Relaxed structures: Fm-3m YB12(111) on P-31m Ta2N(0001)

1 cell of YB12(111) on 1 of Ta2N(0001), with [1-10] along [11-20]; the film is strained by −0.3% and −0.3% in the plane and +0.1% along its normal. The learned potential PET-MAD placed the film on the substrate, for up to three pairs of terminations. DFT then relaxed up to 6 Å on each side of the interface, with the rest of the substrate held and the rest of the film rigid, and the same atoms of each slab alone.

The interface (36 B, 9 N, 18 Ta and 3 Y atoms), relaxed in r2SCAN+rVV10:
66
Lattice="5.2791 0 0 -2.6396 4.5719 0 0 0 40.32" pbc="T T F"
N 2.641 1.526 7.031
N 0.004 3.047 7.029
Ta 1.799 0.001 7.977
Ta -0.899 1.562 7.978
Ta 1.743 3.018 7.976
N 0.003 0.003 9.209
Ta 0.882 1.527 10.396
Ta 3.521 3.045 10.391
Ta 0.879 4.571 10.393
N 2.64 1.526 11.633
N 0 3.049 11.632
Ta 1.76 0 12.885
Ta -0.88 1.524 12.885
Ta 1.76 3.048 12.885
N 0 0 14.098
Ta 3.512 0 15.302
Ta 0.877 1.524 15.307
Ta 3.516 3.05 15.316
N 2.64 1.526 16.552
N -0.004 3.042 16.551
Ta 1.759 0.001 17.791
Ta 4.393 1.515 17.8
Ta 1.749 3.051 17.796
N 2.636 4.568 18.966
Ta 0.901 1.528 20.22
Ta -1.727 3.037 20.198
Ta 3.562 0.016 20.311
B 1.748 0.014 21.9
B -0.827 1.537 21.936
B 2.635 1.55 21.869
B 0.025 3.02 21.876
B 1.789 3.025 21.907
B 0.051 0.018 21.966
B 2.672 2.535 23.439
B -0.807 2.539 23.454
B -1.696 4.094 23.461
Y 3.568 0.005 24.07
B 0.045 2.049 24.85
B 1.83 2.048 24.844
B 0.937 0.501 24.851
B -0.848 1.526 26.301
B 2.716 1.531 26.299
B 0.042 3.071 26.303
B 1.824 3.075 26.302
B -2.593 4.557 26.303
B -0.812 4.557 26.301
B 0.043 1.014 27.763
B 1.828 1.016 27.763
B 0.934 2.561 27.765
Y -1.705 3.054 28.466
B 2.685 0.523 29.153
B 4.464 0.522 29.151
B 0.934 3.551 29.155
B 0.079 0.005 30.6
B 1.789 0.005 30.603
B -0.812 1.548 30.61
B 2.676 1.549 30.611
B 0.043 3.03 30.609
B 1.821 3.03 30.61
B 3.571 1.01 32.065
B 0.07 4.081 32.059
B 1.8 4.088 32.06
Y 0.931 1.534 32.763
B 3.574 2.141 33.281
B -0.907 3.518 33.277
B 2.779 3.521 33.274

The strained slab of Fm-3m YB12(111) alone (36 B and 3 Y atoms), relaxed in r2SCAN+rVV10:
39
Lattice="5.2791 0 0 -2.6396 4.5719 0 0 0 25.6" pbc="T T F"
B 1.79 2.699 7.039
B 0.089 2.654 7.056
B 2.703 1.175 7.282
B 4.414 1.209 7.254
B 2.601 4.182 7.32
B -0.748 4.176 7.368
B 2.658 2.53 8.636
B -0.812 2.567 8.631
B -1.738 4.053 8.78
Y 0.915 4.512 9.442
B 0.91 0.501 10.13
B 0.036 2.05 10.092
B 1.809 2.032 10.088
B -0.868 1.508 11.562
B 2.696 1.512 11.56
B 0.022 3.052 11.564
B 1.804 3.057 11.563
B -2.613 4.538 11.564
B -0.832 4.539 11.562
B 0.023 0.996 13.024
B 1.808 0.997 13.025
B 0.914 2.542 13.026
Y -1.725 3.035 13.727
B 2.665 0.504 14.414
B 4.444 0.504 14.412
B 0.914 3.533 14.416
B -0.832 1.53 15.871
B 2.656 1.53 15.872
B 0.023 3.011 15.87
B 1.801 3.012 15.871
B -2.58 4.558 15.862
B -0.871 4.558 15.864
B 3.551 0.992 17.326
B 0.05 4.062 17.32
B 1.78 4.069 17.321
Y 0.91 1.515 18.024
B 3.554 2.122 18.542
B -0.927 3.499 18.538
B 2.759 3.502 18.535
